Relaxed structures: Fm-3m YSb(100) on F-43m SiGe(110)

8 cells of YSb(100) on 7 of SiGe(110), with [03-1] along [1-11]; the film is strained by +3.8% and −4.9% in the plane and +0.4% along its normal. The learned potential PET-MAD placed the film on the substrate, for up to three pairs of terminations. DFT then relaxed up to 6 Å on each side of the interface, with the rest of the substrate held and the rest of the film rigid, and the same atoms of each slab alone.

The interface (84 Ge, 14 H, 32 Sb, 84 Si and 32 Y atoms), relaxed in r2SCAN+rVV10:
246
Lattice="-7.8213 5.5305 0 -11.7319 -11.061 0 0 0 48" pbc="T T F"
H -11.718 -10.541 6.645
H -13.681 -7.421 6.615
H -9.77 -7.421 6.615
H -15.629 -5.011 6.645
H -11.718 -5.011 6.645
H -7.808 -5.011 6.645
H -13.681 -1.89 6.615
H -9.77 -1.89 6.615
H -5.859 -1.89 6.615
H -11.718 0.52 6.645
H -7.807 0.519 6.645
H -3.897 0.52 6.645
H -9.77 3.64 6.615
H -5.859 3.64 6.615
Si -11.725 -9.662 7.852
Ge -13.679 -8.313 7.867
Ge -9.769 -8.313 7.867
Si -15.635 -4.132 7.852
Si -11.725 -4.132 7.852
Si -7.814 -4.132 7.852
Ge -13.679 -2.783 7.867
Ge -9.769 -2.783 7.867
Ge -5.858 -2.783 7.867
Si -11.725 1.399 7.852
Si -7.814 1.399 7.852
Si -3.903 1.399 7.852
Ge -9.769 2.748 7.867
Ge -5.858 2.748 7.867
Si -17.592 -6.908 9.786
Si -13.681 -6.908 9.786
Si -9.771 -6.908 9.786
Ge -19.546 -5.528 9.787
Ge -15.635 -5.528 9.787
Ge -11.725 -5.528 9.787
Ge -7.814 -5.528 9.787
Si -13.681 -1.377 9.786
Si -9.771 -1.377 9.786
Si -5.86 -1.377 9.786
Si -1.95 -1.377 9.786
Ge -11.725 0.002 9.787
Ge -7.814 0.002 9.787
Ge -3.903 0.002 9.787
Si -11.729 -9.677 11.74
Ge -13.683 -8.294 11.742
Ge -9.773 -8.294 11.742
Si -15.64 -4.147 11.74
Si -11.729 -4.147 11.74
Si -7.819 -4.147 11.74
Ge -13.683 -2.764 11.742
Ge -9.773 -2.764 11.742
Ge -5.862 -2.764 11.742
Si -11.729 1.384 11.74
Si -7.819 1.384 11.74
Si -3.908 1.384 11.74
Ge -9.773 2.767 11.742
Ge -5.862 2.766 11.742
Si -13.687 -6.913 13.696
Si -9.777 -6.913 13.696
Ge -15.643 -5.53 13.696
Ge -11.732 -5.53 13.696
Ge -7.821 -5.53 13.696
Si -13.687 -1.383 13.696
Si -9.777 -1.383 13.696
Si -5.866 -1.383 13.696
Si -1.955 -1.383 13.696
Ge -11.732 0 13.696
Ge -7.821 0 13.696
Ge -3.911 0 13.696
Ge 0 0 13.696
Si -5.866 4.148 13.696
Si -11.732 -9.678 15.651
Ge -13.687 -8.296 15.651
Ge -9.777 -8.296 15.651
Si -15.643 -4.148 15.651
Si -11.732 -4.148 15.651
Si -7.821 -4.148 15.651
Ge -13.687 -2.765 15.651
Ge -9.777 -2.765 15.651
Ge -5.866 -2.765 15.651
Si -11.732 1.383 15.651
Si -7.821 1.383 15.651
Si -3.911 1.383 15.651
Ge -9.777 2.765 15.651
Ge -5.866 2.765 15.651
Si -13.687 -6.913 17.606
Si -9.777 -6.913 17.606
Ge -15.643 -5.53 17.606
Ge -11.732 -5.53 17.606
Ge -7.821 -5.53 17.606
Si -13.687 -1.383 17.606
Si -9.777 -1.383 17.606
Si -5.866 -1.383 17.606
Si -1.955 -1.383 17.606
Ge -11.732 0 17.606
Ge -7.821 0 17.606
Ge -3.911 0 17.606
Ge 0 0 17.606
Si -5.866 4.148 17.606
Si -11.732 -9.678 19.562
Ge -13.687 -8.296 19.562
Ge -9.777 -8.296 19.562
Si -15.643 -4.148 19.562
Si -11.732 -4.148 19.562
Si -7.821 -4.148 19.562
Ge -13.687 -2.765 19.562
Ge -9.777 -2.765 19.562
Ge -5.866 -2.765 19.562
Si -11.732 1.383 19.562
Si -7.821 1.383 19.562
Si -3.911 1.383 19.562
Ge -9.777 2.765 19.562
Ge -5.866 2.765 19.562
Si -13.687 -6.913 21.517
Si -9.777 -6.913 21.517
Ge -15.643 -5.53 21.517
Ge -11.732 -5.53 21.517
Ge -7.821 -5.53 21.517
Si -13.687 -1.383 21.517
Si -9.777 -1.383 21.517
Si -5.866 -1.383 21.517
Si -1.955 -1.383 21.517
Ge -11.732 0 21.517
Ge -7.821 0 21.517
Ge -3.911 0 21.517
Ge 0 0 21.517
Si -5.866 4.148 21.517
Si -11.732 -9.678 23.472
Ge -13.687 -8.296 23.472
Ge -9.777 -8.296 23.472
Si -15.643 -4.148 23.472
Si -11.732 -4.148 23.472
Si -7.821 -4.148 23.472
Ge -13.687 -2.765 23.472
Ge -9.777 -2.765 23.472
Ge -5.866 -2.765 23.472
Si -11.732 1.383 23.472
Si -7.821 1.383 23.472
Si -3.911 1.383 23.472
Ge -9.777 2.765 23.472
Ge -5.866 2.765 23.472
Si -17.582 -6.906 25.411
Si -13.699 -6.903 25.417
Ge -19.528 -5.528 25.441
Ge -11.741 -5.53 25.413
Ge -7.851 -5.539 25.399
Si -13.724 -1.38 25.438
Si -9.792 -1.371 25.427
Si -5.858 -1.373 25.428
Si -1.924 -1.385 25.423
Ge -11.758 -0.021 25.39
Ge -7.826 -0.018 25.414
Ge -3.889 -0.021 25.429
Si -9.795 -6.929 25.479
Ge -15.647 -5.499 25.48
Si -11.784 -4.11 27.324
Si -7.868 -4.127 27.304
Ge -5.886 -2.806 27.346
Si -11.729 1.373 27.308
Si -3.881 1.404 27.349
Ge -9.771 2.72 27.341
Ge -5.847 2.733 27.314
Si -11.736 -9.655 27.395
Ge -13.664 -8.288 27.35
Ge -9.812 -2.771 27.362
Ge -13.712 -2.738 27.422
Si -7.783 1.351 27.368
Ge -9.8 -8.269 27.527
Si -15.661 -4.108 27.49
Ge -15.622 -5.795 29.224
Si -13.718 -1.154 29.235
Ge -3.888 -0.075 29.242
Ge -7.803 5.323 29.162
Si -9.846 -6.606 29.323
Ge -11.885 -5.308 29.343
Ge -7.835 -5.285 29.333
Si -1.96 -1.527 29.333
Si -9.806 -1.303 29.274
Ge -11.712 0.16 29.305
Si -5.877 3.929 29.342
Si -13.573 -7.047 29.366
Si -5.81 -1.488 29.357
Ge -7.801 0.006 29.352
Sb -5.292 -2.92 31.66
Sb -9.691 -2.337 31.731
Sb -4.258 1.168 31.704
Sb -11.55 -10.54 31.823
Sb -14.039 -1.681 31.848
Sb -8.692 1.851 31.886
Y -13.334 -8.19 32.027
Sb -10.571 -6.533 31.973
Sb -15.037 -5.72 31.959
Y -12.311 -4.084 31.989
Y -7.913 -4.709 32.118
Y -16.712 -3.352 32.105
Y -2.509 -1.24 32.09
Y -7.017 -0.539 32.132
Y -11.373 0.157 32.088
Y -6.005 3.541 32.145
Y -5.25 -2.951 35.035
Y -8.663 1.857 35.043
Y -11.6 -10.607 35.069
Sb -13.302 -8.172 35.089
Y -10.598 -6.444 35.078
Y -15.013 -5.759 35.079
Sb -7.915 -4.689 35.125
Sb -12.306 -4.027 35.072
Sb -16.715 -3.336 35.113
Y -9.654 -2.267 35.056
Y -14.016 -1.592 35.065
Sb -2.55 -1.262 35.128
Sb -6.955 -0.551 35.142
Sb -11.37 0.156 35.116
Y -4.243 1.147 35.056
Sb -5.964 3.565 35.147
Sb -11.592 -10.59 38.129
Sb -10.614 -6.442 38.129
Sb -15.013 -5.751 38.129
Sb -5.237 -2.986 38.129
Sb -9.636 -2.294 38.129
Sb -14.036 -1.603 38.129
Sb -4.259 1.162 38.129
Sb -8.659 1.854 38.129
Y -13.296 -8.168 38.22
Y -7.919 -4.711 38.22
Y -12.319 -4.02 38.22
Y -16.718 -3.329 38.22
Y -2.542 -1.255 38.22
Y -6.941 -0.564 38.22
Y -11.341 0.128 38.22
Y -5.964 3.584 38.22
Y -11.594 -10.585 41.121
Y -10.616 -6.437 41.121
Y -15.016 -5.746 41.121
Y -5.239 -2.981 41.121
Y -9.639 -2.289 41.121
Y -14.038 -1.598 41.121
Y -4.261 1.167 41.121
Y -8.661 1.858 41.121
Sb -13.304 -8.166 41.396
Sb -7.927 -4.709 41.396
Sb -12.326 -4.018 41.396
Sb -16.726 -3.327 41.396
Sb -2.55 -1.253 41.396
Sb -6.949 -0.561 41.396
Sb -11.349 0.13 41.396
Sb -5.971 3.586 41.396

The strained slab of Fm-3m YSb(100) alone (32 Sb and 32 Y atoms), relaxed in r2SCAN+rVV10:
64
Lattice="-7.8213 5.5305 0 -11.7319 -11.061 0 0 0 23.04" pbc="T T F"
Sb -11.597 -10.579 6.755
Sb -10.619 -6.431 6.755
Sb -15.018 -5.74 6.755
Sb -5.242 -2.975 6.755
Sb -9.641 -2.283 6.755
Sb -14.041 -1.592 6.755
Sb -4.264 1.173 6.755
Sb -8.664 1.864 6.755
Y -13.307 -8.159 7.005
Y -7.93 -4.703 7.005
Y -12.329 -4.012 7.005
Y -16.729 -3.32 7.005
Y -2.553 -1.246 7.005
Y -6.952 -0.555 7.005
Y -11.352 0.136 7.005
Y -5.975 3.593 7.005
Y -11.596 -10.58 9.921
Y -10.618 -6.432 9.921
Y -15.018 -5.74 9.921
Y -5.241 -2.975 9.921
Y -9.641 -2.284 9.921
Y -14.04 -1.593 9.921
Y -4.263 1.173 9.921
Y -8.663 1.864 9.921
Sb -13.306 -8.16 10.017
Sb -7.929 -4.703 10.017
Sb -12.329 -4.012 10.017
Sb -16.728 -3.321 10.017
Sb -2.552 -1.247 10.017
Sb -6.952 -0.555 10.017
Sb -11.351 0.136 10.017
Sb -5.974 3.593 10.017
Sb -11.596 -10.582 13.019
Sb -10.619 -6.434 13.019
Sb -15.018 -5.743 13.019
Sb -5.241 -2.978 13.019
Sb -9.641 -2.286 13.019
Sb -14.04 -1.595 13.019
Sb -4.264 1.17 13.019
Sb -8.663 1.861 13.019
Y -13.301 -8.16 13.11
Y -7.924 -4.704 13.11
Y -12.323 -4.012 13.11
Y -16.723 -3.321 13.11
Y -2.546 -1.247 13.11
Y -6.946 -0.556 13.11
Y -11.345 0.136 13.11
Y -5.968 3.592 13.11
Y -11.599 -10.577 16.012
Y -10.621 -6.429 16.012
Y -15.02 -5.738 16.012
Y -5.244 -2.973 16.012
Y -9.643 -2.282 16.012
Y -14.043 -1.59 16.012
Y -4.266 1.175 16.012
Y -8.666 1.866 16.012
Sb -13.309 -8.158 16.286
Sb -7.931 -4.701 16.286
Sb -12.331 -4.01 16.286
Sb -16.73 -3.319 16.286
Sb -2.554 -1.245 16.286
Sb -6.954 -0.553 16.286
Sb -11.353 0.138 16.286
Sb -5.976 3.594 16.286
